Relaxed structures from a DFT study of Sb on N's site in AlN (P63mc)

They can include metastable forms and reference structures, such as a clean host or a free molecule. Learned potentials proposed many of the starting structures, and made any amorphous part.

A periodic cell (Al150N149Sb, charge +2, net moment 2 μB), relaxed in DD-r2SCAN (23.6% exact exchange):
300
Lattice="15.468 0 0 -7.734 13.3956 0 0 0 14.8518" pbc="T T T"
Al -1.553 4.461 -0.001
Al 10.832 4.461 -0.001
Al 3.092 12.511 -0.001
Al 6.187 12.511 -0.001
Al 4.639 6.227 1.587
N 4.64 4.379 1.758
N 3.047 7.173 1.791
N 6.231 7.172 1.793
N 0 1.788 1.89
N 3.09 1.766 1.879
N 6.19 1.765 1.879
N 9.279 1.788 1.89
N 12.374 1.789 1.887
N -1.545 4.464 1.89
N 1.558 4.469 1.891
N 7.722 4.469 1.891
N 10.825 4.464 1.89
N -3.094 7.145 1.886
N -0.006 7.146 1.889
N 9.285 7.145 1.889
N -4.64 9.821 1.89
N -1.549 9.821 1.89
N 1.539 9.832 1.884
N 4.64 9.82 1.893
N 7.74 9.832 1.884
N -6.185 12.498 1.882
N -3.094 12.494 1.888
N -0.004 12.498 1.882
N 3.094 12.506 1.89
N 6.186 12.506 1.89
Al 1.539 0.882 2.465
Al 4.64 0.878 2.466
Al 7.741 0.882 2.465
Al 10.829 0.899 2.472
Al 13.918 0.899 2.472
Al 3.09 3.542 2.454
Al 6.19 3.542 2.454
Al -0.001 3.571 2.475
Al 9.281 3.571 2.475
Al 12.374 3.57 2.472
Al -1.556 6.248 2.465
Al 10.835 6.247 2.465
Al 1.535 6.254 2.455
Al 7.744 6.254 2.455
Al -3.094 8.929 2.47
Al -0.006 8.936 2.469
Al 9.285 8.935 2.468
Al 3.082 8.951 2.463
Al 6.197 8.951 2.462
Al -4.642 11.607 2.47
Al -1.547 11.607 2.47
Al 1.543 11.623 2.465
Al 4.64 11.62 2.476
Al 7.736 11.623 2.465
Sb 4.639 6.246 4.138
N 1.521 0.869 4.356
N 4.64 0.875 4.369
N 7.759 0.868 4.356
N 10.831 0.905 4.363
N 13.917 0.906 4.363
N 3.047 3.466 4.36
N 6.236 3.462 4.36
N 0.004 3.58 4.368
N 9.277 3.579 4.368
N 12.374 3.573 4.363
N -1.567 6.244 4.357
N 10.847 6.244 4.357
N 1.505 6.27 4.368
N 7.775 6.269 4.368
N -3.095 8.927 4.364
N -0.004 8.936 4.372
N 9.283 8.935 4.372
N 6.246 9.046 4.366
N 3.031 9.051 4.365
N -4.643 11.606 4.364
N -1.546 11.606 4.364
N 4.64 11.628 4.369
N 1.536 11.655 4.355
N 7.743 11.654 4.355
Al -0.006 1.787 4.947
Al 9.286 1.787 4.946
Al 12.374 1.792 4.949
Al -1.552 4.46 4.948
Al 10.832 4.459 4.948
Al 3.093 12.523 4.948
Al 6.187 12.524 4.948
Al 3.053 1.699 4.953
Al 6.228 1.697 4.953
Al 1.549 4.454 4.964
Al 7.731 4.452 4.964
Al -3.094 7.145 4.95
Al -0.074 7.15 4.952
Al 9.355 7.149 4.952
Al -4.63 9.827 4.952
Al -1.559 9.827 4.952
Al 1.491 9.919 4.955
Al 4.639 9.859 4.966
Al 7.788 9.919 4.955
Al -6.183 12.504 4.952
Al -3.094 12.483 4.951
Al -0.005 12.504 4.952
Al 4.643 4.018 5.088
Al 2.72 7.429 5.134
Al 6.566 7.428 5.137
N 0.002 1.787 6.838
N 3.091 1.777 6.845
N 6.188 1.776 6.846
N 9.278 1.787 6.838
N 12.374 1.789 6.84
N -1.547 4.468 6.838
N 10.827 4.468 6.838
N -3.094 7.145 6.839
N 0 7.145 6.842
N 9.279 7.144 6.842
N -4.64 9.822 6.84
N -1.549 9.822 6.84
N 1.543 9.831 6.847
N 7.735 9.83 6.847
N -6.185 12.501 6.841
N -3.094 12.496 6.84
N -0.004 12.501 6.842
N 3.09 12.507 6.839
N 6.189 12.507 6.839
N 4.64 4.418 6.902
N 1.554 4.469 6.856
N 7.726 4.468 6.856
N 3.059 7.176 6.919
N 6.22 7.175 6.918
N 4.64 9.828 6.861
Al 1.538 0.886 7.433
Al 4.64 0.879 7.432
Al 7.742 0.886 7.433
Al 10.828 0.899 7.426
Al 13.919 0.899 7.426
Al -0.009 3.568 7.426
Al 9.289 3.567 7.426
Al 12.374 3.572 7.426
Al -1.556 6.248 7.431
Al 4.639 6.248 7.434
Al 10.835 6.248 7.431
Al -3.094 8.93 7.429
Al -0.008 8.936 7.434
Al 9.287 8.936 7.434
Al -4.64 11.607 7.43
Al -1.549 11.607 7.43
Al 1.544 11.624 7.435
Al 4.64 11.631 7.429
Al 7.735 11.624 7.435
Al 3.067 3.547 7.478
Al 6.213 3.546 7.479
Al 1.515 6.236 7.482
Al 7.764 6.235 7.483
Al 3.091 8.98 7.495
Al 6.187 8.98 7.495
N 1.543 0.891 9.317
N 4.64 0.888 9.317
N 7.737 0.891 9.317
N 10.828 0.895 9.314
N 13.92 0.895 9.314
N -0.004 3.571 9.313
N 9.284 3.571 9.313
N 12.374 3.574 9.314
N -1.548 6.251 9.316
N 4.64 6.25 9.329
N 10.828 6.251 9.316
N -3.094 8.929 9.316
N -0.002 8.931 9.318
N 9.281 8.931 9.318
N -4.642 11.608 9.317
N -1.547 11.608 9.317
N 1.547 11.613 9.319
N 4.64 11.617 9.317
N 7.732 11.612 9.319
N 3.089 3.567 9.352
N 6.19 3.567 9.353
N 1.542 6.25 9.354
N 7.737 6.25 9.355
N 3.093 8.939 9.363
N 6.186 8.939 9.362
Al -0.004 1.785 9.902
Al 3.091 1.767 9.907
Al 6.188 1.767 9.908
Al 9.284 1.784 9.902
Al 12.374 1.788 9.9
Al -1.551 4.464 9.902
Al 1.531 4.455 9.915
Al 4.64 4.462 9.924
Al 7.749 4.455 9.915
Al 10.831 4.464 9.902
Al -3.094 7.145 9.903
Al 3.093 7.145 9.927
Al 6.186 7.145 9.927
Al -0.015 7.151 9.912
Al 9.294 7.151 9.912
Al -4.637 9.824 9.904
Al -1.552 9.824 9.904
Al 1.531 9.835 9.915
Al 4.64 9.847 9.924
Al 7.748 9.835 9.915
Al -6.186 12.501 9.904
Al -3.094 12.496 9.903
Al -0.002 12.501 9.904
Al 3.092 12.51 9.904
Al 6.187 12.51 9.904
N -0.002 1.785 11.791
N 3.092 1.77 11.788
N 6.187 1.77 11.788
N 9.281 1.785 11.791
N 12.374 1.787 11.79
N -1.549 4.465 11.791
N 1.534 4.459 11.792
N 4.64 4.469 11.835
N 7.746 4.459 11.792
N 10.829 4.465 11.791
N -3.094 7.145 11.791
N -0.011 7.15 11.793
N 3.099 7.141 11.838
N 6.181 7.141 11.838
N 9.29 7.15 11.793
N -4.639 9.823 11.792
N -1.55 9.823 11.792
N 1.535 9.83 11.795
N 4.64 9.839 11.799
N 7.744 9.83 11.795
N -6.186 12.5 11.79
N -3.094 12.497 11.79
N -0.002 12.5 11.79
N 3.092 12.505 11.793
N 6.187 12.505 11.793
Al 3.068 3.549 12.349
Al 6.211 3.549 12.349
Al 1.54 0.886 12.374
Al 4.64 0.881 12.374
Al 7.74 0.886 12.374
Al 10.829 0.895 12.376
Al 13.919 0.896 12.376
Al -0.013 3.565 12.379
Al 9.292 3.565 12.38
Al 12.374 3.571 12.376
Al -1.555 6.249 12.376
Al 1.519 6.24 12.355
Al 4.64 6.248 12.405
Al 7.761 6.24 12.355
Al 10.835 6.249 12.377
Al -3.094 8.93 12.376
Al -0.009 8.934 12.379
Al 9.288 8.934 12.379
Al 3.087 8.96 12.357
Al 6.192 8.959 12.357
Al -4.64 11.607 12.375
Al -1.548 11.607 12.375
Al 1.544 11.618 12.376
Al 4.64 11.626 12.383
Al 7.735 11.618 12.377
N 3.056 3.538 14.229
N 6.223 3.538 14.229
N 1.508 6.237 14.24
N 7.771 6.237 14.24
N 3.086 8.971 14.241
N 6.194 8.97 14.241
N 1.536 0.884 14.262
N 4.64 0.887 14.263
N 7.743 0.884 14.262
N 10.829 0.895 14.266
N 13.918 0.895 14.266
N -0.008 3.568 14.269
N 9.287 3.568 14.269
N 12.374 3.571 14.266
N -1.556 6.247 14.266
N 10.835 6.247 14.266
N -3.094 8.929 14.266
N -0.002 8.93 14.269
N 9.281 8.93 14.269
N -4.641 11.607 14.265
N -1.547 11.607 14.265
N 1.546 11.619 14.265
N 4.64 11.619 14.272
N 7.733 11.619 14.265
N 4.64 6.246 14.408
Al 4.64 4.316 14.728
Al 2.98 7.21 14.741
Al 6.299 7.21 14.742
Al 3.081 1.755 14.842
Al 6.199 1.755 14.842
Al 12.374 1.787 14.85
Al 1.533 4.454 14.842
Al 7.746 4.453 14.842
Al -3.094 7.145 14.848
Al -0.027 7.146 14.847
Al 9.306 7.146 14.847
Al 1.53 9.847 14.846
Al 4.639 9.843 14.846
Al 7.749 9.846 14.846
Al -6.186 12.5 14.846
Al -3.094 12.494 14.848
Al -0.003 12.5 14.846
Al -0.006 1.782 14.85
Al 9.285 1.782 14.85
Al -4.637 9.824 14.85
Al -1.552 9.824 14.85

A periodic cell (Al150N149Sb, charge +1, net moment 1 μB), relaxed in DD-r2SCAN (23.6% exact exchange):
300
Lattice="15.468 0 0 -7.734 13.3956 0 0 0 14.8518" pbc="T T T"
Al -0.005 1.783 0.001
Al 9.284 1.783 0.001
Al 12.374 1.786 0
Al -1.552 4.463 0.001
Al 10.831 4.463 0.001
Al -4.638 9.825 -0.001
Al -1.551 9.825 -0.001
Al -3.094 12.498 -0.001
Al 3.093 12.508 0.001
Al 6.187 12.508 0.001
Al 4.64 6.251 1.658
N 4.64 4.391 1.773
N 3.029 7.181 1.774
N 6.251 7.181 1.774
N -0.001 1.787 1.892
N 3.09 1.772 1.882
N 6.189 1.772 1.882
N 9.28 1.787 1.892
N 12.374 1.786 1.889
N -1.547 4.464 1.892
N 1.555 4.47 1.893
N 7.725 4.47 1.893
N 10.826 4.464 1.892
N -3.094 7.148 1.883
N -0.015 7.149 1.882
N 9.294 7.149 1.882
N -4.638 9.825 1.889
N -1.551 9.825 1.889
N 1.535 9.833 1.882
N 4.64 9.814 1.893
N 7.744 9.833 1.882
N -6.184 12.501 1.883
N -3.094 12.498 1.889
N -0.004 12.501 1.883
N 3.094 12.502 1.892
N 6.186 12.502 1.892
Al 1.54 0.885 2.469
Al 4.64 0.884 2.471
Al 7.739 0.885 2.469
Al 10.829 0.894 2.476
Al 13.918 0.894 2.476
Al -0.001 3.572 2.479
Al 3.091 3.553 2.469
Al 6.189 3.553 2.469
Al 9.281 3.572 2.479
Al 12.374 3.569 2.476
Al -1.557 6.25 2.469
Al 1.528 6.259 2.469
Al 7.751 6.259 2.469
Al 10.837 6.25 2.469
Al -3.094 8.931 2.472
Al -0.008 8.935 2.471
Al 3.078 8.942 2.469
Al 6.202 8.942 2.469
Al 9.287 8.935 2.471
Al -4.641 11.609 2.472
Al -1.548 11.609 2.472
Al 1.542 11.619 2.469
Al 4.64 11.61 2.479
Al 7.737 11.619 2.469
Sb 4.64 6.251 4.21
N 1.519 0.863 4.359
N 4.64 0.873 4.373
N 7.76 0.863 4.359
N 10.832 0.896 4.365
N 13.915 0.896 4.365
N 3.036 3.45 4.367
N 6.243 3.45 4.367
N -0.004 3.57 4.37
N 9.283 3.57 4.37
N 12.374 3.566 4.365
N -1.587 6.243 4.359
N 10.867 6.243 4.359
N 1.412 6.264 4.367
N 7.867 6.264 4.367
N -3.094 8.931 4.366
N -0.018 8.94 4.373
N 9.297 8.94 4.373
N 3.015 9.04 4.367
N 6.264 9.04 4.367
N -4.641 11.609 4.366
N -1.548 11.609 4.366
N 1.533 11.648 4.359
N 4.64 11.613 4.37
N 7.746 11.648 4.359
Al -0.008 1.783 4.948
Al 9.287 1.783 4.948
Al 12.374 1.786 4.95
Al -1.554 4.461 4.948
Al 10.833 4.461 4.948
Al 3.094 12.51 4.948
Al 6.186 12.51 4.948
Al 3.051 1.698 4.958
Al 6.229 1.698 4.958
Al 1.543 4.463 4.958
Al 7.736 4.463 4.958
Al -3.094 7.148 4.955
Al -0.098 7.152 4.958
Al 9.378 7.152 4.958
Al -4.627 9.831 4.954
Al -1.561 9.831 4.954
Al 4.64 9.827 4.958
Al 1.491 9.904 4.958
Al 7.789 9.904 4.958
Al -6.185 12.501 4.955
Al -3.094 12.487 4.954
Al -0.004 12.501 4.955
Al 4.64 4.036 5.079
Al 2.722 7.359 5.079
Al 6.558 7.359 5.079
N 0 1.784 6.841
N 9.28 1.784 6.841
N 12.374 1.786 6.842
N -1.549 4.467 6.841
N 10.829 4.467 6.841
N -3.094 7.148 6.845
N -4.636 9.826 6.844
N -1.552 9.826 6.844
N -6.185 12.501 6.845
N -3.094 12.497 6.844
N -0.004 12.501 6.845
N 3.091 12.503 6.841
N 6.189 12.503 6.841
N 3.089 1.771 6.851
N 6.191 1.771 6.851
N 4.64 4.406 6.91
N 1.549 4.467 6.856
N 7.73 4.467 6.856
N -0.016 7.148 6.851
N 9.295 7.148 6.851
N 3.041 7.174 6.911
N 6.238 7.174 6.91
N 1.535 9.834 6.851
N 4.64 9.82 6.856
N 7.744 9.834 6.851
Al 1.537 0.885 7.435
Al 4.64 0.881 7.435
Al 7.742 0.885 7.435
Al 10.829 0.894 7.426
Al 13.919 0.894 7.426
Al -0.009 3.567 7.423
Al 9.288 3.567 7.423
Al 12.374 3.57 7.426
Al -1.559 6.247 7.435
Al 10.838 6.247 7.435
Al 4.64 6.251 7.405
Al -3.094 8.932 7.432
Al -0.011 8.936 7.435
Al 9.29 8.936 7.435
Al -4.64 11.609 7.432
Al -1.549 11.609 7.432
Al 1.544 11.621 7.435
Al 4.64 11.619 7.424
Al 7.736 11.621 7.435
Al 3.067 3.548 7.473
Al 6.213 3.548 7.473
Al 1.512 6.241 7.473
Al 7.768 6.241 7.473
Al 3.085 8.965 7.473
Al 6.194 8.965 7.473
N 1.542 0.891 9.321
N 4.64 0.889 9.321
N 7.737 0.891 9.321
N 10.828 0.894 9.316
N 13.919 0.894 9.316
N -0.006 3.569 9.314
N 9.286 3.569 9.314
N 12.374 3.571 9.316
N -1.551 6.249 9.321
N 10.831 6.249 9.321
N 4.64 6.251 9.313
N -3.094 8.93 9.32
N -0.004 8.933 9.321
N 9.284 8.933 9.321
N -4.641 11.61 9.32
N -1.547 11.61 9.32
N 1.546 11.614 9.321
N 4.64 11.616 9.314
N 7.733 11.614 9.321
N 3.086 3.566 9.351
N 6.193 3.566 9.351
N 1.538 6.249 9.351
N 7.742 6.249 9.351
N 3.091 8.939 9.351
N 6.188 8.939 9.351
Al -0.005 1.784 9.903
Al 3.091 1.771 9.908
Al 6.189 1.771 9.908
Al 9.285 1.784 9.903
Al 12.374 1.786 9.901
Al -1.551 4.462 9.903
Al 1.53 4.456 9.911
Al 4.64 4.467 9.911
Al 7.749 4.456 9.911
Al 10.831 4.462 9.903
Al -3.094 7.145 9.905
Al 3.094 7.144 9.911
Al 6.185 7.144 9.911
Al -0.015 7.15 9.908
Al 9.294 7.15 9.908
Al -4.637 9.826 9.905
Al -1.551 9.826 9.905
Al 1.534 9.833 9.908
Al 4.64 9.842 9.911
Al 7.746 9.833 9.908
Al -6.187 12.502 9.905
Al -3.094 12.498 9.905
Al -0.002 12.502 9.905
Al 3.094 12.507 9.903
Al 6.186 12.507 9.903
N -0.003 1.785 11.792
N 3.092 1.773 11.79
N 6.187 1.773 11.79
N 9.282 1.785 11.792
N 12.374 1.786 11.791
N -1.55 4.464 11.792
N 1.533 4.458 11.789
N 4.64 4.472 11.825
N 7.746 4.458 11.789
N 10.829 4.464 11.792
N -3.094 7.146 11.792
N 3.098 7.141 11.825
N 6.181 7.141 11.825
N -0.012 7.15 11.79
N 9.292 7.15 11.79
N -4.638 9.825 11.793
N -1.55 9.825 11.793
N 1.535 9.83 11.79
N 4.64 9.838 11.789
N 7.744 9.83 11.79
N -6.186 12.502 11.792
N -3.094 12.499 11.793
N -0.002 12.502 11.792
N 3.093 12.505 11.792
N 6.187 12.505 11.792
Al 1.541 0.888 12.376
Al 4.64 0.885 12.376
Al 7.738 0.888 12.376
Al 10.829 0.894 12.378
Al 13.919 0.894 12.378
Al -0.011 3.566 12.381
Al 3.072 3.555 12.35
Al 6.207 3.555 12.35
Al 9.29 3.566 12.381
Al 12.374 3.57 12.378
Al -1.554 6.249 12.376
Al 1.521 6.242 12.35
Al 7.758 6.242 12.35
Al 10.834 6.249 12.376
Al 4.64 6.251 12.403
Al -3.094 8.931 12.377
Al -0.008 8.934 12.376
Al 9.287 8.934 12.376
Al 3.089 8.957 12.35
Al 6.191 8.957 12.35
Al -4.64 11.609 12.377
Al -1.548 11.609 12.377
Al 1.545 11.616 12.376
Al 4.64 11.621 12.381
Al 7.735 11.616 12.376
N 3.062 3.545 14.231
N 6.218 3.545 14.231
N 1.507 6.238 14.231
N 7.772 6.238 14.231
N 3.085 8.971 14.231
N 6.194 8.971 14.231
N 1.538 0.887 14.264
N 4.64 0.89 14.264
N 7.741 0.887 14.264
N 10.829 0.894 14.267
N 13.919 0.894 14.267
N -0.007 3.568 14.27
N 9.286 3.568 14.27
N 12.374 3.57 14.267
N -1.556 6.247 14.264
N 10.836 6.247 14.264
N -3.094 8.931 14.266
N -0.003 8.932 14.265
N 9.282 8.932 14.265
N -4.641 11.609 14.266
N -1.548 11.609 14.266
N 1.545 11.619 14.264
N 4.64 11.617 14.27
N 7.734 11.619 14.264
N 4.64 6.251 14.4
Al 4.64 4.34 14.746
Al 2.984 7.207 14.746
Al 6.295 7.207 14.746
Al 3.083 1.764 14.846
Al 6.197 1.764 14.846
Al 1.535 4.459 14.846
Al 7.744 4.459 14.846
Al -3.094 7.146 14.848
Al -0.025 7.146 14.846
Al 9.304 7.146 14.846
Al 1.532 9.843 14.846
Al 4.64 9.836 14.846
Al 7.747 9.843 14.846
Al -6.186 12.502 14.848
Al -0.002 12.502 14.848

A periodic cell (Al150N149Sb), relaxed in DD-r2SCAN (23.6% exact exchange):
300
Lattice="15.468 0 0 -7.734 13.3956 0 0 0 14.8518" pbc="T T T"
Al -0.003 1.785 0.004
Al 9.282 1.785 0.004
Al 12.373 1.786 0.003
Al -1.55 4.464 0.004
Al 10.828 4.464 0.004
Al -3.095 7.146 -0.001
Al -4.641 9.824 0.001
Al -1.549 9.824 0.001
Al -6.188 12.502 -0.001
Al -3.095 12.501 0.001
Al -0.002 12.502 -0.001
Al 3.092 12.505 0.004
Al 6.186 12.505 0.004
N 4.639 4.37 1.729
N 3.01 7.192 1.729
N 6.268 7.192 1.729
Al 4.639 6.251 1.848
N -0.002 1.788 1.894
N 3.088 1.772 1.882
N 6.19 1.772 1.882
N 9.28 1.788 1.894
N 12.373 1.786 1.891
N -1.547 4.464 1.894
N 1.557 4.472 1.891
N 7.721 4.472 1.891
N 10.825 4.464 1.894
N -3.095 7.148 1.885
N -0.015 7.148 1.882
N 9.293 7.148 1.882
N -4.638 9.826 1.89
N -1.552 9.826 1.89
N 1.536 9.834 1.882
N 4.639 9.81 1.891
N 7.742 9.834 1.882
N -6.186 12.501 1.885
N -3.095 12.499 1.89
N -0.004 12.501 1.885
N 3.094 12.502 1.894
N 6.184 12.502 1.894
Al 1.542 0.888 2.47
Al 4.639 0.889 2.47
Al 7.736 0.888 2.47
Al 10.828 0.894 2.477
Al 13.918 0.894 2.477
Al 0.006 3.577 2.48
Al 3.107 3.565 2.466
Al 6.171 3.565 2.466
Al 9.272 3.577 2.48
Al 12.373 3.571 2.477
Al -1.554 6.251 2.47
Al 1.546 6.268 2.466
Al 7.732 6.268 2.466
Al 10.832 6.251 2.47
Al -3.095 8.93 2.472
Al -0.005 8.933 2.47
Al 3.078 8.921 2.466
Al 6.2 8.921 2.466
Al 9.283 8.933 2.47
Al -4.642 11.61 2.472
Al -1.548 11.61 2.472
Al 1.543 11.615 2.47
Al 4.639 11.601 2.48
Al 7.735 11.615 2.47
Sb 4.639 6.252 4.247
N 1.52 0.863 4.36
N 4.639 0.87 4.372
N 7.758 0.863 4.36
N 10.831 0.896 4.367
N 13.915 0.896 4.367
N 3.043 3.451 4.37
N 6.235 3.451 4.37
N -0.001 3.572 4.372
N 9.279 3.572 4.372
N 12.373 3.567 4.367
N -1.587 6.244 4.36
N 10.865 6.244 4.36
N 1.416 6.269 4.37
N 7.862 6.269 4.37
N -3.095 8.931 4.367
N -0.021 8.942 4.372
N 9.299 8.942 4.372
N 3.012 9.034 4.37
N 6.266 9.034 4.37
N -4.641 11.609 4.367
N -1.549 11.609 4.367
N 1.532 11.647 4.36
N 4.639 11.609 4.372
N 7.746 11.647 4.36
Al -0.006 1.785 4.947
Al 9.284 1.785 4.947
Al 12.373 1.786 4.95
Al -1.551 4.462 4.947
Al 10.829 4.462 4.947
Al 3.093 12.507 4.947
Al 6.185 12.507 4.947
Al 3.054 1.704 4.956
Al 6.224 1.704 4.956
Al 1.555 4.471 4.955
Al 7.723 4.471 4.955
Al -3.095 7.148 4.954
Al -0.091 7.152 4.956
Al 9.37 7.152 4.956
Al -4.629 9.831 4.954
Al -1.561 9.831 4.954
Al 4.639 9.813 4.955
Al 1.494 9.898 4.956
Al 7.784 9.898 4.956
Al -6.186 12.501 4.954
Al -3.095 12.488 4.954
Al -0.004 12.501 4.954
Al 4.639 4.068 5.108
Al 2.748 7.343 5.108
Al 6.53 7.343 5.108
N -0.002 1.783 6.841
N 9.28 1.783 6.841
N 12.373 1.786 6.842
N -1.551 4.466 6.841
N 10.829 4.466 6.841
N -3.095 7.149 6.845
N -4.636 9.827 6.845
N -1.554 9.827 6.845
N -6.185 12.501 6.845
N -3.095 12.496 6.845
N -0.005 12.501 6.845
N 3.09 12.505 6.841
N 6.188 12.505 6.841
N 3.085 1.764 6.852
N 6.193 1.764 6.852
N 1.548 4.467 6.857
N 7.73 4.467 6.857
N -0.024 7.149 6.852
N 9.302 7.149 6.852
N 1.53 9.841 6.852
N 4.639 9.821 6.857
N 7.748 9.841 6.852
N 4.639 4.373 6.951
N 3.013 7.19 6.952
N 6.265 7.19 6.951
Al 4.639 6.251 7.349
Al 1.536 0.884 7.435
Al 4.639 0.882 7.433
Al 7.742 0.884 7.435
Al 10.828 0.894 7.425
Al 13.918 0.894 7.425
Al -0.008 3.568 7.421
Al 9.286 3.568 7.421
Al 12.373 3.57 7.425
Al -1.561 6.248 7.435
Al 10.839 6.248 7.435
Al -3.095 8.932 7.432
Al -0.011 8.936 7.433
Al 9.289 8.936 7.433
Al -4.641 11.609 7.432
Al -1.549 11.609 7.432
Al 1.542 11.622 7.435
Al 4.639 11.617 7.421
Al 7.736 11.622 7.435
Al 3.064 3.541 7.48
Al 6.215 3.541 7.48
Al 1.504 6.242 7.48
Al 7.774 6.242 7.48
Al 3.079 8.971 7.48
Al 6.199 8.971 7.48
N 1.54 0.889 9.321
N 4.639 0.887 9.32
N 7.738 0.889 9.321
N 10.828 0.894 9.316
N 13.918 0.894 9.316
N -0.011 3.567 9.312
N 9.289 3.567 9.312
N 12.373 3.57 9.316
N -1.555 6.248 9.321
N 10.833 6.248 9.321
N 4.639 6.251 9.288
N -3.095 8.93 9.321
N -0.006 8.933 9.32
N 9.284 8.933 9.32
N -4.642 11.61 9.321
N -1.548 11.61 9.321
N 1.545 11.617 9.321
N 4.639 11.621 9.312
N 7.733 11.617 9.321
N 3.076 3.559 9.355
N 6.202 3.559 9.355
N 1.526 6.244 9.355
N 7.752 6.244 9.355
N 3.089 8.951 9.355
N 6.189 8.951 9.355
Al -0.006 1.784 9.904
Al 3.089 1.769 9.91
Al 6.189 1.769 9.91
Al 9.284 1.784 9.904
Al 12.373 1.786 9.902
Al -1.552 4.462 9.904
Al 1.527 4.454 9.911
Al 4.639 4.469 9.886
Al 7.751 4.454 9.911
Al 10.83 4.462 9.904
Al -3.095 7.145 9.907
Al 3.096 7.143 9.886
Al 6.183 7.143 9.886
Al -0.017 7.15 9.91
Al 9.295 7.15 9.91
Al -4.638 9.826 9.906
Al -1.551 9.826 9.906
Al 1.533 9.835 9.909
Al 4.639 9.845 9.911
Al 7.746 9.835 9.91
Al -6.188 12.502 9.907
Al -3.095 12.499 9.906
Al -0.002 12.502 9.907
Al 3.093 12.508 9.904
Al 6.185 12.508 9.904
N -0.004 1.785 11.793
N 3.091 1.769 11.789
N 6.187 1.769 11.789
N 9.282 1.785 11.794
N 12.373 1.786 11.793
N -1.551 4.464 11.794
N 1.529 4.456 11.785
N 4.639 4.467 11.796
N 7.749 4.456 11.785
N 10.829 4.464 11.794
N -3.095 7.146 11.794
N 3.094 7.144 11.796
N 6.184 7.144 11.796
N -0.016 7.152 11.789
N 9.295 7.152 11.789
N -4.638 9.826 11.794
N -1.552 9.826 11.794
N 1.531 9.833 11.789
N 4.639 9.842 11.785
N 7.747 9.833 11.789
N -6.187 12.502 11.794
N -3.095 12.499 11.794
N -0.003 12.502 11.794
N 3.092 12.506 11.793
N 6.186 12.506 11.793
Al 3.076 3.559 12.341
Al 6.203 3.559 12.341
Al 1.526 6.244 12.341
Al 7.753 6.244 12.341
Al 3.089 8.952 12.341
Al 6.189 8.952 12.341
Al 1.542 0.89 12.379
Al 4.639 0.886 12.378
Al 7.737 0.89 12.379
Al 10.827 0.894 12.38
Al 13.919 0.894 12.38
Al -0.009 3.568 12.383
Al 9.287 3.568 12.383
Al 12.373 3.571 12.38
Al -1.553 6.25 12.379
Al 10.831 6.25 12.379
Al 4.639 6.251 12.376
Al -3.095 8.931 12.379
Al -0.007 8.934 12.378
Al 9.285 8.934 12.378
Al -4.641 11.609 12.379
Al -1.549 11.609 12.379
Al 1.544 11.615 12.379
Al 4.639 11.619 12.383
Al 7.734 11.615 12.379
N 3.062 3.549 14.216
N 6.216 3.549 14.216
N 1.51 6.237 14.216
N 7.768 6.237 14.216
N 3.087 8.969 14.216
N 6.191 8.969 14.216
N 1.539 0.889 14.266
N 4.639 0.891 14.265
N 7.739 0.889 14.266
N 10.828 0.894 14.27
N 13.918 0.894 14.27
N -0.007 3.569 14.272
N 9.285 3.569 14.272
N 12.373 3.571 14.27
N -1.555 6.248 14.266
N 10.833 6.248 14.266
N 4.639 6.251 14.318
N -3.095 8.931 14.267
N -0.003 8.932 14.265
N 9.281 8.932 14.265
N -4.641 11.609 14.267
N -1.549 11.609 14.267
N 1.545 11.618 14.266
N 4.639 11.616 14.272
N 7.733 11.618 14.266
Al 4.639 4.376 14.735
Al 3.015 7.189 14.735
Al 6.263 7.189 14.735
Al 3.086 1.777 14.846
Al 6.192 1.777 14.846
Al 1.544 4.464 14.841
Al 7.734 4.464 14.841
Al -0.013 7.144 14.846
Al 9.291 7.144 14.846
Al 1.54 9.834 14.846
Al 4.639 9.826 14.841
Al 7.738 9.834 14.846
